Relaxed structures from a DFT study of B on Si's site next to P on Si's site in Si3N4 (P63/m)

They can include metastable forms and reference structures, such as a clean host or a free molecule. Learned potentials proposed many of the starting structures, and made any amorphous part.

A periodic cell (BN96PSi70, charge +1, net moment 1 μB), relaxed in HSE06:
168
Lattice="0 -13.1593 0 11.3963 -6.5797 0 -3.7988 6.5797 11.6104" pbc="T T T"
N 8.61 -15.357 0.728
Si 5.391 -14.671 0.721
Si 10.007 -14.314 0.716
N 5.202 -12.951 0.725
N 1.364 -11.193 0.733
N 8.969 -11.185 0.71
Si -0.218 -10.483 0.724
Si 7.383 -10.498 0.728
N -0.007 -8.771 0.721
N 4.816 -8.737 0.737
Si 1.589 -8.104 0.731
Si 9.195 -8.096 0.737
N 1.397 -6.379 0.729
N 8.998 -6.376 0.726
N 1.018 -2.171 0.734
N 3.809 -2.211 0.731
Si 2.427 -1.154 0.73
N 7.594 -8.768 0.847
Si 6.204 -7.726 0.79
N 5.203 -4.673 0.82
Si 3.584 -3.918 0.751
N 10.341 -17.547 2.174
Si 7.785 -15.836 2.172
N 6.218 -15.127 2.175
N 2.41 -13.358 2.18
N 9.96 -13.36 2.169
Si 5.156 -12.003 2.177
Si 2.211 -11.627 2.184
Si 9.792 -11.632 2.17
N 6.568 -10.988 2.173
N 3.8 -10.941 2.193
Si 4.036 -9.217 2.208
N 2.429 -8.545 2.182
N 10.015 -8.546 2.192
Si 1.358 -5.435 2.178
Si 8.974 -5.44 2.176
P 6.003 -5.134 2.208
N -0.012 -4.382 2.179
N 2.768 -4.416 2.181
N 7.515 -4.441 2.179
Si 0.214 -2.671 2.186
N 6.16 -6.777 2.279
N 8.607 -15.365 3.618
Si 5.391 -14.672 3.63
Si 10.002 -14.317 3.618
N 5.199 -12.954 3.627
N 1.359 -11.194 3.631
N 8.953 -11.149 3.622
Si -0.223 -10.483 3.631
Si 7.347 -10.495 3.623
N -0.01 -8.77 3.62
N 4.884 -8.669 3.62
N 7.489 -8.682 3.608
Si 1.585 -8.1 3.626
Si 9.195 -8.058 3.63
B 6.098 -7.692 3.65
N 1.389 -6.376 3.627
N 9.027 -6.356 3.63
N 5.195 -4.633 3.556
Si 3.575 -3.904 3.614
N 1.024 -2.166 3.632
N 3.805 -2.2 3.63
Si 2.428 -1.143 3.636
Si 4.039 -9.214 5.044
N 6.166 -6.849 4.956
Si 6.024 -5.135 5.043
Si 5.158 -12.001 5.076
Si 2.211 -11.624 5.085
N 6.569 -10.985 5.074
N 3.8 -10.939 5.06
N 2.432 -8.542 5.069
N -1.433 -6.782 5.065
Si 1.377 -5.43 5.075
Si 8.984 -5.419 5.088
Si -1.596 -5.053 5.072
N -0.002 -4.382 5.075
N 2.797 -4.422 5.063
N 7.59 -4.405 5.061
Si 0.213 -2.669 5.078
Si 7.801 -2.686 5.081
N -1.384 -1.968 5.066
N 6.222 -1.974 5.077
N 2.406 -0.195 5.09
N -1.019 2.181 5.09
N 7.602 -8.778 6.426
Si 6.205 -7.736 6.45
N 8.614 -15.341 6.527
N 5.204 -12.953 6.526
N 1.376 -11.19 6.546
N 8.973 -11.19 6.529
Si -0.207 -10.481 6.541
Si 7.389 -10.499 6.52
N 0 -8.767 6.524
N 4.818 -8.756 6.519
Si 1.595 -8.098 6.522
Si 9.194 -8.093 6.525
Si -1.383 -7.732 6.523
N 1.407 -6.373 6.527
N 9.009 -6.374 6.532
N 5.179 -4.645 6.484
Si 3.6 -3.919 6.518
N 1.014 -2.165 6.531
N 3.802 -2.201 6.538
Si 5.39 -1.519 6.531
Si 2.424 -1.151 6.542
N 6.204 -6.799 7.929
Si 5.179 -12.005 7.978
N 3.801 -10.967 7.986
N 6.582 -10.982 7.973
Si 4.01 -9.251 7.967
N 2.425 -8.549 7.977
N -1.409 -6.787 7.979
Si 1.383 -5.426 7.978
Si -1.586 -5.063 7.982
Si 6.015 -5.075 7.951
N 0.004 -4.385 7.984
N 2.789 -4.408 7.973
N 7.601 -4.389 7.972
Si 0.212 -2.671 7.985
Si 7.81 -2.675 7.983
N -1.378 -1.972 7.976
N 6.223 -1.972 7.984
N 2.398 -0.209 8.004
Si -2.414 1.154 7.987
Si 2.213 1.516 7.998
N -1.009 2.171 7.995
Si 7.392 -10.489 9.426
N 0.002 -8.776 9.438
N 4.816 -8.753 9.421
N 7.599 -8.774 9.4
Si 1.592 -8.098 9.428
Si -1.378 -7.734 9.433
Si 6.218 -7.734 9.399
N 1.413 -6.373 9.433
N -2.423 -4.615 9.434
N 5.178 -4.623 9.409
Si 3.595 -3.915 9.427
N 1.014 -2.168 9.443
Si -2.207 -1.519 9.432
Si 5.392 -1.52 9.437
N -2.388 0.204 9.436
N 5.212 0.204 9.432
Si -0.202 2.668 9.447
N -2.782 4.405 9.438
N 3.802 -2.197 9.471
Si 2.42 -1.159 9.458
N 1.383 1.959 9.47
Si 5.188 -12.006 10.879
N 3.806 -10.968 10.902
N 6.582 -10.985 10.879
Si 4.012 -9.25 10.873
N 2.424 -8.557 10.884
N -1.4 -6.787 10.888
N 6.18 -6.792 10.866
Si 1.376 -5.422 10.882
Si -1.592 -5.061 10.891
Si 6.011 -5.066 10.867
N -0.002 -4.382 10.896
N 2.781 -4.397 10.884
N 7.604 -4.389 10.884
Si 0.208 -2.667 10.896
Si 7.81 -2.674 10.89
N -1.377 -1.969 10.887
N 6.218 -1.974 10.896
N 2.407 -0.218 10.929
Si -2.415 1.146 10.89
Si 2.236 1.498 10.906
N -0.99 2.149 10.907

A periodic cell (BN96PSi70), relaxed in HSE06:
168
Lattice="0 -13.1593 0 11.3963 -6.5797 0 -3.7988 6.5797 11.6104" pbc="T T T"
N 8.618 -15.349 0.722
Si 5.388 -14.683 0.726
Si 10.011 -14.308 0.719
N 5.206 -12.956 0.725
N 1.377 -11.181 0.73
N 8.954 -11.162 0.712
Si -0.209 -10.478 0.73
Si 7.36 -10.497 0.723
N 0.006 -8.763 0.73
N 4.878 -8.727 0.733
N 7.536 -8.739 0.724
Si 1.599 -8.091 0.738
Si 9.18 -8.084 0.733
N 1.395 -6.369 0.729
N 9.012 -6.372 0.726
N 5.157 -4.641 0.742
Si 3.578 -3.911 0.733
N 1 -2.152 0.735
N 3.795 -2.196 0.726
Si 2.418 -1.147 0.734
P 6.215 -7.743 0.794
N 10.377 -17.557 2.177
Si 7.801 -15.856 2.174
N 6.224 -15.134 2.174
N 9.961 -13.35 2.169
N 2.405 -13.35 2.183
Si 5.173 -12.003 2.179
Si 2.219 -11.62 2.184
Si 9.778 -11.619 2.18
N 6.566 -10.975 2.172
N 3.811 -10.936 2.176
Si 4.063 -9.219 2.231
N 9.974 -8.561 2.185
N 2.462 -8.527 2.18
N 6.186 -6.881 2.179
Si 1.358 -5.415 2.178
Si 8.983 -5.428 2.185
Si 6 -5.131 2.182
N -0.021 -4.373 2.177
N 2.761 -4.399 2.176
N 7.582 -4.417 2.17
Si 0.183 -2.655 2.185
N 8.616 -15.354 3.624
Si 5.389 -14.681 3.627
Si 10.007 -14.311 3.619
N 5.202 -12.956 3.626
N 1.376 -11.182 3.635
N 8.94 -11.148 3.626
Si -0.212 -10.48 3.633
Si 7.345 -10.416 3.631
N 0.004 -8.763 3.619
N 4.913 -8.707 3.632
N 7.495 -8.704 3.618
Si 1.599 -8.088 3.627
Si 9.106 -8.094 3.636
N 1.39 -6.367 3.625
N 9.031 -6.367 3.627
N 5.157 -4.653 3.607
Si 3.588 -3.918 3.623
N 3.797 -2.199 3.63
N 1.002 -2.15 3.628
Si 2.421 -1.148 3.636
B 6.215 -7.809 3.655
N 6.2 -6.87 4.952
Si 6.007 -5.158 5.034
Si 5.175 -12.001 5.078
Si 2.22 -11.628 5.087
N 6.574 -10.984 5.083
N 3.806 -10.947 5.067
Si 4.055 -9.221 5.052
N 2.445 -8.538 5.069
N -1.424 -6.777 5.069
Si 1.366 -5.419 5.076
Si 8.975 -5.432 5.078
Si -1.609 -5.047 5.07
N -0.012 -4.376 5.078
N 2.772 -4.405 5.072
N 7.583 -4.411 5.073
Si 0.191 -2.657 5.076
Si 7.801 -2.698 5.077
N -1.401 -1.974 5.072
N 6.226 -1.971 5.077
N 2.404 -0.199 5.094
N -1.02 2.178 5.084
N 8.616 -15.342 6.527
N 5.201 -12.957 6.53
N 1.376 -11.196 6.545
N 8.967 -11.197 6.535
Si -0.21 -10.486 6.534
Si 7.384 -10.491 6.531
N 0.004 -8.771 6.522
N 4.826 -8.756 6.526
N 7.604 -8.785 6.536
Si 1.599 -8.099 6.519
Si 9.183 -8.104 6.532
Si -1.382 -7.733 6.521
Si 6.229 -7.74 6.452
N 1.402 -6.374 6.525
N 9.012 -6.379 6.533
N 5.173 -4.661 6.495
Si 3.601 -3.928 6.515
N 1.01 -2.161 6.531
N 3.803 -2.207 6.539
Si 5.391 -1.522 6.527
Si 2.427 -1.158 6.543
N 6.204 -6.799 7.94
Si 5.178 -12.009 7.982
N 3.799 -10.969 7.985
N 6.581 -10.994 7.988
Si 4.017 -9.252 7.968
N 2.428 -8.551 7.976
N -1.406 -6.789 7.981
Si 1.38 -5.429 7.976
Si -1.589 -5.064 7.981
Si 6.011 -5.081 7.953
N 0.003 -4.385 7.989
N 2.783 -4.411 7.973
N 7.598 -4.39 7.981
Si 0.211 -2.67 7.981
Si 7.811 -2.677 7.982
N -1.369 -1.967 7.989
N 6.225 -1.972 7.982
N 2.404 -0.215 8.016
Si -2.419 1.15 7.981
Si 2.213 1.511 7.995
N -1.015 2.171 7.988
Si 7.391 -10.486 9.433
N 0.003 -8.783 9.433
N 4.82 -8.758 9.426
N 7.605 -8.773 9.441
Si 1.592 -8.103 9.428
Si -1.376 -7.736 9.434
Si 6.222 -7.732 9.406
N 1.406 -6.378 9.431
N -2.419 -4.609 9.437
N 5.173 -4.624 9.411
Si 3.593 -3.922 9.421
N 1.023 -2.17 9.442
Si -2.203 -1.517 9.44
Si 5.393 -1.523 9.432
N -2.392 0.206 9.438
N 5.2 0.199 9.438
Si -0.212 2.661 9.442
N -2.787 4.412 9.44
N 3.805 -2.205 9.452
Si 2.431 -1.177 9.46
N 1.369 1.926 9.46
Si 5.188 -12.006 10.886
N 3.795 -10.981 10.885
N 6.584 -10.984 10.887
Si 4.013 -9.258 10.877
N 2.425 -8.558 10.882
N -1.4 -6.782 10.887
N 6.179 -6.784 10.871
Si 1.376 -5.433 10.883
Si -1.589 -5.058 10.89
Si 6 -5.059 10.873
N 0.006 -4.378 10.902
N 2.773 -4.404 10.875
N 7.59 -4.382 10.888
Si 0.221 -2.67 10.885
Si 7.802 -2.668 10.893
N -1.352 -1.954 10.899
N 6.205 -1.977 10.894
Si -2.429 1.155 10.887
Si 2.206 1.514 10.918
N -1.026 2.175 10.891
N 2.394 -0.254 10.99

A periodic cell (BN96PSi70, charge -2), relaxed in HSE06:
168
Lattice="0 -13.1593 0 11.3963 -6.5797 0 -3.7988 6.5797 11.6104" pbc="T T T"
Si 6.176 -7.744 0.609
N 8.615 -15.337 0.73
Si 5.391 -14.679 0.727
Si 10.02 -14.319 0.727
N 5.201 -12.962 0.729
N 1.364 -11.206 0.74
N 8.97 -11.187 0.719
Si -0.214 -10.491 0.731
Si 7.377 -10.475 0.697
N 0 -8.779 0.739
N 4.802 -8.801 0.668
N 7.582 -8.756 0.721
Si 1.592 -8.106 0.713
Si 9.183 -8.104 0.716
N 1.416 -6.379 0.722
N 8.992 -6.373 0.727
N 5.185 -4.541 0.735
Si 3.583 -3.895 0.729
N 3.797 -2.184 0.732
N 1.03 -2.193 0.759
Si 2.412 -1.156 0.755
Si 4.011 -9.262 2.138
N 6.157 -6.793 2.11
N 10.372 -17.568 2.184
Si 7.805 -15.835 2.183
N 6.226 -15.122 2.185
N 2.379 -13.376 2.217
N 9.985 -13.366 2.178
Si 5.179 -12.008 2.173
Si 2.204 -11.653 2.19
Si 9.799 -11.637 2.171
N 3.792 -10.976 2.174
N 6.578 -10.986 2.167
N 2.427 -8.552 2.169
N 10.021 -8.546 2.184
Si 1.377 -5.427 2.174
Si 8.97 -5.432 2.179
Si 5.999 -5.066 2.165
N -0.004 -4.391 2.183
N 2.781 -4.409 2.18
N 7.593 -4.391 2.186
Si 0.209 -2.674 2.213
N 8.612 -15.334 3.634
Si 5.384 -14.679 3.639
Si 10.015 -14.312 3.632
N 5.203 -12.954 3.631
N 1.368 -11.199 3.638
N 8.962 -11.192 3.624
Si -0.212 -10.49 3.634
Si 7.378 -10.485 3.619
N 0.001 -8.774 3.63
N 4.814 -8.759 3.598
N 7.592 -8.77 3.617
Si 1.594 -8.095 3.622
Si 9.188 -8.105 3.638
Si 6.212 -7.73 3.579
N 1.407 -6.374 3.626
N 9.003 -6.377 3.634
N 5.171 -4.614 3.623
Si 3.585 -3.908 3.638
N 3.794 -2.192 3.639
N 1.01 -2.189 3.679
Si 2.402 -1.161 3.69
N 6.19 -6.787 5.048
Si 5.172 -12.007 5.086
Si 2.198 -11.659 5.098
N 3.789 -10.971 5.069
N 6.574 -10.985 5.076
Si 4.009 -9.254 5.06
N 2.434 -8.527 5.075
N -1.419 -6.781 5.077
Si 1.375 -5.421 5.086
Si 8.978 -5.434 5.092
Si -1.595 -5.055 5.08
Si 6.005 -5.06 5.079
N -0.008 -4.396 5.074
N 2.784 -4.412 5.085
N 7.601 -4.387 5.084
Si 7.805 -2.668 5.094
N -1.377 -1.979 5.082
N 6.217 -1.968 5.092
N -1.02 2.177 5.086
Si 0.209 -2.68 5.166
N 2.341 -0.228 5.157
N 8.631 -15.331 6.536
N 5.194 -12.952 6.535
N 8.967 -11.191 6.529
N 1.384 -11.11 6.519
Si -0.215 -10.458 6.533
Si 7.391 -10.484 6.528
N 4.827 -8.755 6.509
N 7.614 -8.774 6.52
N -0.001 -8.746 6.534
Si 1.594 -8.071 6.531
Si -1.38 -7.705 6.544
Si 6.238 -7.738 6.505
N 1.385 -6.355 6.538
N 9.022 -6.387 6.538
N 5.177 -4.604 6.527
N 3.766 -2.179 6.544
Si 9.23 -8.127 6.561
Si 3.578 -3.899 6.558
Si 5.364 -1.524 6.556
N 0.94 -2.234 6.656
Si 2.322 -1.206 6.659
Si 5.19 -12.017 7.995
N 3.813 -10.964 7.968
N 6.58 -10.976 7.978
Si 4.023 -9.246 7.97
N 2.443 -8.527 7.974
N 6.209 -6.798 7.958
N -1.4 -6.745 7.991
Si 1.357 -5.355 7.986
Si 6.007 -5.071 7.986
Si -1.55 -4.993 7.988
N 2.809 -4.445 7.986
N 7.605 -4.388 7.979
N 0.007 -4.282 7.99
B 0.154 -2.715 7.978
Si 7.805 -2.666 7.989
N -1.317 -2.042 7.974
N 6.253 -1.938 7.976
N 2.178 -0.155 8.034
Si -2.412 1.148 7.986
Si 2.207 1.578 7.971
N -1.01 2.182 7.984
N 0.919 -2.243 9.32
Si 7.39 -10.484 9.432
N 4.83 -8.755 9.428
N 7.616 -8.775 9.422
N -0.003 -8.748 9.434
Si 1.594 -8.08 9.424
Si -1.384 -7.712 9.437
Si 6.242 -7.733 9.423
N 1.385 -6.366 9.42
N 5.17 -4.702 9.431
N -2.433 -4.618 9.443
Si 3.607 -3.846 9.429
Si 5.335 -1.55 9.441
Si -2.161 -1.546 9.397
P 1.122 -0.558 9.375
N -2.404 0.19 9.427
N 5.243 0.211 9.436
N 1.423 2.111 9.43
Si -0.21 2.697 9.433
N -2.765 4.4 9.441
N 3.875 -2.248 9.451
Si 0.19 -2.734 10.811
N 2.154 -0.174 10.813
Si 5.187 -12.018 10.874
N 3.804 -10.973 10.894
N 6.578 -10.976 10.89
Si 4.015 -9.253 10.88
N 2.437 -8.528 10.882
N -1.435 -6.796 10.909
N 6.21 -6.799 10.89
Si 1.391 -5.436 10.877
Si -1.605 -5.076 10.89
Si 6.009 -5.07 10.872
N -0.014 -4.432 10.885
N 2.781 -4.43 10.881
N 7.607 -4.389 10.89
Si 7.812 -2.667 10.9
N -1.386 -1.998 10.884
N 6.264 -1.933 10.903
Si -2.414 1.144 10.873
Si 2.198 1.558 10.885
N -1.008 2.171 10.883

A periodic cell (BN96PSi70, charge +1, net moment 1 μB), relaxed in DD-r2SCAN (24.8% exact exchange):
168
Lattice="0 -13.1054 0 11.3496 -6.5527 0 -3.7832 6.5527 11.5686" pbc="T T T"
N 8.572 -15.295 0.726
Si 5.367 -14.609 0.72
Si 9.965 -14.258 0.714
N 5.18 -12.897 0.723
N 1.36 -11.149 0.731
N 8.934 -11.14 0.709
Si 7.356 -10.453 0.726
Si -0.215 -10.441 0.722
N -0.007 -8.736 0.719
N 4.794 -8.704 0.735
Si 1.581 -8.069 0.729
Si 9.154 -8.061 0.733
N 1.391 -6.352 0.728
N 8.961 -6.348 0.724
Si 3.571 -3.903 0.748
N 1.011 -2.164 0.731
N 3.792 -2.202 0.729
Si 2.414 -1.152 0.728
N 7.562 -8.732 0.842
Si 6.178 -7.699 0.786
N 5.184 -4.653 0.817
N 10.3 -17.475 2.167
Si 7.75 -15.77 2.165
N 6.189 -15.066 2.168
N 2.399 -13.306 2.173
N 9.92 -13.309 2.162
Si 5.137 -11.952 2.17
Si 2.202 -11.582 2.176
Si 9.754 -11.589 2.162
N 3.784 -10.897 2.185
N 6.544 -10.942 2.166
Si 4.015 -9.179 2.199
N 2.416 -8.51 2.174
N 9.972 -8.51 2.183
Si 1.355 -5.412 2.171
Si 8.939 -5.416 2.168
P 5.979 -5.113 2.2
N -0.011 -4.366 2.172
N 2.759 -4.397 2.174
N 7.485 -4.423 2.172
Si 0.21 -2.661 2.178
N 6.133 -6.749 2.268
N 5.175 -4.614 3.544
N 8.569 -15.304 3.606
Si 5.367 -14.61 3.618
Si 9.96 -14.262 3.606
N 5.178 -12.898 3.614
N 1.355 -11.149 3.619
N 8.92 -11.11 3.61
Si 7.322 -10.465 3.611
Si -0.219 -10.441 3.619
N -0.01 -8.736 3.608
N 7.465 -8.654 3.598
N 4.857 -8.635 3.608
Si 1.577 -8.065 3.614
Si 9.166 -8.02 3.618
B 6.058 -7.654 3.639
N 1.383 -6.349 3.614
N 8.988 -6.327 3.618
Si 3.562 -3.889 3.602
N 1.017 -2.16 3.619
N 3.788 -2.191 3.617
Si 2.415 -1.141 3.623
N 6.138 -6.821 4.943
N 3.784 -10.896 5.043
Si 4.018 -9.177 5.029
N -1.426 -6.758 5.048
Si 5.999 -5.113 5.027
N 2.787 -4.403 5.046
N 7.558 -4.387 5.043
Si 5.138 -11.951 5.059
Si 2.202 -11.58 5.067
N 6.545 -10.94 5.057
N 2.418 -8.507 5.052
Si 1.373 -5.407 5.058
Si 8.948 -5.395 5.071
Si -1.588 -5.038 5.056
N -0.001 -4.366 5.057
Si 0.21 -2.659 5.062
Si 7.766 -2.675 5.064
N -1.38 -1.959 5.05
N 6.194 -1.966 5.06
N 2.395 -0.198 5.072
N -1.014 2.172 5.072
N 7.57 -8.742 6.405
Si 6.179 -7.708 6.429
N 8.577 -15.28 6.504
N 5.182 -12.898 6.503
N 1.372 -11.146 6.523
N 8.938 -11.146 6.506
Si 7.361 -10.454 6.498
Si -0.204 -10.44 6.518
N 0 -8.732 6.503
N 4.796 -8.722 6.497
Si 1.587 -8.063 6.5
Si 9.153 -8.059 6.503
Si -1.38 -7.703 6.501
N 1.401 -6.345 6.504
N 8.971 -6.346 6.509
N 5.16 -4.625 6.463
Si 3.587 -3.903 6.496
N 1.008 -2.158 6.508
N 3.785 -2.192 6.514
Si 5.366 -1.511 6.508
Si 2.412 -1.149 6.519
N 6.557 -10.936 7.945
Si 3.991 -9.213 7.94
N 2.413 -8.514 7.949
N 6.177 -6.773 7.902
Si 5.99 -5.057 7.924
N 2.779 -4.389 7.945
N 7.569 -4.372 7.945
N -1.375 -1.964 7.948
Si 5.16 -11.954 7.95
N 3.785 -10.923 7.958
N -1.404 -6.762 7.951
Si 1.379 -5.402 7.951
Si -1.579 -5.045 7.955
N 0.003 -4.368 7.956
Si 0.208 -2.66 7.958
Si 7.775 -2.664 7.955
N 6.195 -1.963 7.956
N 2.387 -0.211 7.976
Si -2.403 1.15 7.959
Si 2.204 1.507 7.97
N -1.004 2.162 7.967
Si 7.363 -10.447 9.393
N 0.002 -8.741 9.405
N 4.794 -8.72 9.389
N 7.567 -8.739 9.37
Si 1.584 -8.063 9.395
Si -1.374 -7.705 9.4
Si 6.19 -7.705 9.367
N 1.407 -6.345 9.4
N -2.412 -4.597 9.401
N 5.158 -4.605 9.376
Si 3.582 -3.899 9.394
N 1.008 -2.161 9.409
N 3.786 -2.189 9.435
Si -2.2 -1.512 9.399
Si 5.368 -1.512 9.403
Si 2.409 -1.157 9.424
N -2.379 0.205 9.403
N 5.19 0.205 9.399
N 1.379 1.95 9.436
Si -0.199 2.657 9.413
N -2.773 4.385 9.405
Si 5.168 -11.956 10.841
N 6.556 -10.939 10.841
Si 3.992 -9.213 10.835
N 2.411 -8.521 10.846
N -1.395 -6.762 10.85
N 6.155 -6.767 10.828
Si 1.372 -5.398 10.844
Si 5.987 -5.048 10.829
N 2.771 -4.378 10.846
N 7.572 -4.371 10.845
N -1.374 -1.961 10.849
N 3.79 -10.924 10.864
Si -1.585 -5.044 10.852
N -0.002 -4.365 10.857
Si 0.205 -2.657 10.857
Si 7.774 -2.663 10.851
N 6.19 -1.965 10.857
N 2.397 -0.219 10.89
Si -2.404 1.143 10.852
Si 2.227 1.489 10.867
N -0.985 2.141 10.868

A periodic cell (BN96PSi70), relaxed in DD-r2SCAN (24.8% exact exchange):
168
Lattice="0 -13.1054 0 11.3496 -6.5527 0 -3.7832 6.5527 11.5686" pbc="T T T"
N 8.581 -15.288 0.72
Si 5.366 -14.621 0.723
Si 9.969 -14.253 0.717
N 5.185 -12.902 0.723
N 1.375 -11.138 0.728
N 8.92 -11.119 0.71
Si 7.334 -10.455 0.721
Si -0.205 -10.437 0.727
N 0.007 -8.728 0.728
N 4.858 -8.693 0.73
N 7.506 -8.705 0.722
Si 1.592 -8.056 0.735
Si 9.143 -8.05 0.73
N 1.39 -6.342 0.727
N 8.975 -6.344 0.724
N 5.139 -4.622 0.738
Si 3.567 -3.896 0.731
N 3.78 -2.188 0.724
N 0.994 -2.145 0.733
Si 2.407 -1.146 0.731
P 6.189 -7.713 0.789
N 10.338 -17.485 2.17
Si 7.768 -15.791 2.167
N 6.197 -15.072 2.167
N 2.396 -13.298 2.176
N 9.922 -13.3 2.162
Si 5.155 -11.953 2.171
Si 2.212 -11.576 2.176
Si 9.741 -11.576 2.172
N 3.797 -10.892 2.168
N 6.543 -10.93 2.164
Si 4.044 -9.181 2.222
N 2.45 -8.492 2.172
N 9.932 -8.526 2.177
N 6.162 -6.852 2.165
Si 1.355 -5.392 2.171
Si 8.948 -5.405 2.177
Si 5.977 -5.111 2.174
N -0.02 -4.356 2.169
N 2.753 -4.381 2.169
N 7.552 -4.399 2.163
Si 0.181 -2.645 2.178
N 8.579 -15.293 3.611
Si 5.366 -14.62 3.614
Si 9.966 -14.256 3.607
N 5.182 -12.901 3.613
N 1.374 -11.138 3.622
N 8.907 -11.107 3.614
Si -0.207 -10.439 3.62
Si 7.319 -10.378 3.619
N 0.005 -8.729 3.606
N 4.889 -8.675 3.621
N 7.469 -8.673 3.606
Si 1.593 -8.054 3.614
Si 9.071 -8.059 3.623
B 6.19 -7.784 3.648
N 1.385 -6.339 3.612
N 8.993 -6.34 3.614
N 5.139 -4.635 3.594
Si 3.576 -3.904 3.61
N 3.782 -2.191 3.617
N 0.997 -2.144 3.616
Si 2.41 -1.146 3.623
N 6.176 -6.843 4.94
N 3.791 -10.904 5.05
Si 4.036 -9.185 5.036
Si 5.984 -5.138 5.017
Si 5.157 -11.951 5.06
Si 2.212 -11.584 5.069
N 6.55 -10.94 5.065
N 2.433 -8.503 5.051
N -1.417 -6.754 5.051
Si 1.363 -5.396 5.058
Si 8.941 -5.409 5.06
Si -1.601 -5.031 5.052
N -0.011 -4.36 5.06
N 2.763 -4.387 5.055
N 7.553 -4.394 5.055
Si 7.767 -2.687 5.059
Si 0.188 -2.647 5.058
N -1.396 -1.965 5.054
N 6.198 -1.963 5.059
N 2.394 -0.202 5.075
N -1.013 2.169 5.066
Si 6.202 -7.712 6.432
N 8.579 -15.282 6.504
N 5.18 -12.903 6.507
N 1.373 -11.152 6.521
N 8.934 -11.153 6.512
Si -0.206 -10.445 6.511
Si 7.357 -10.449 6.508
N 7.574 -8.75 6.513
N 0.005 -8.736 6.499
N 4.805 -8.723 6.504
Si 1.592 -8.065 6.496
Si 9.146 -8.069 6.509
Si -1.377 -7.704 6.498
N 8.976 -6.351 6.51
N 1.397 -6.347 6.503
N 5.154 -4.642 6.473
Si 3.589 -3.913 6.493
N 1.005 -2.155 6.508
N 3.788 -2.198 6.516
Si 5.369 -1.515 6.504
Si 2.416 -1.157 6.519
Si 3.998 -9.215 7.94
N 2.417 -8.516 7.948
N 6.179 -6.775 7.914
Si 1.376 -5.406 7.948
Si 5.988 -5.063 7.925
N 2.774 -4.392 7.945
Si 5.159 -11.959 7.953
N 3.784 -10.925 7.957
N 6.557 -10.949 7.959
N -1.4 -6.765 7.952
Si -1.581 -5.047 7.953
N 0.004 -4.369 7.961
N 7.567 -4.373 7.953
Si 0.208 -2.66 7.953
Si 7.777 -2.667 7.953
N -1.365 -1.959 7.961
N 6.198 -1.964 7.954
N 2.395 -0.218 7.987
Si -2.407 1.146 7.953
Si 2.205 1.502 7.967
N -1.008 2.162 7.959
Si 7.364 -10.445 9.4
N 0.004 -8.748 9.399
N 4.799 -8.725 9.393
N 7.574 -8.738 9.408
Si 1.586 -8.069 9.394
Si -1.372 -7.708 9.4
Si 6.195 -7.704 9.374
N 1.401 -6.35 9.398
N -2.407 -4.593 9.403
N 5.154 -4.607 9.378
Si 3.581 -3.908 9.388
N 1.017 -2.164 9.408
N 3.79 -2.197 9.418
Si -2.194 -1.509 9.406
Si 5.37 -1.515 9.399
Si 2.42 -1.175 9.425
N -2.381 0.206 9.404
N 5.179 0.2 9.404
N 1.366 1.916 9.426
Si -0.208 2.649 9.408
N -2.777 4.391 9.406
Si 5.169 -11.956 10.847
N 3.78 -10.937 10.846
N 6.559 -10.939 10.848
Si 3.994 -9.221 10.839
N 2.414 -8.522 10.843
N -1.393 -6.757 10.848
N 6.155 -6.759 10.833
Si 1.373 -5.41 10.844
Si 5.978 -5.042 10.834
N 2.765 -4.385 10.837
N 7.56 -4.365 10.849
Si 0.218 -2.66 10.846
Si -2.416 1.151 10.848
Si -1.581 -5.04 10.851
N 0.007 -4.361 10.863
Si 7.768 -2.658 10.854
N 6.178 -1.969 10.856
N -1.348 -1.946 10.86
N 2.385 -0.256 10.948
Si 2.199 1.504 10.879
N -1.02 2.166 10.852
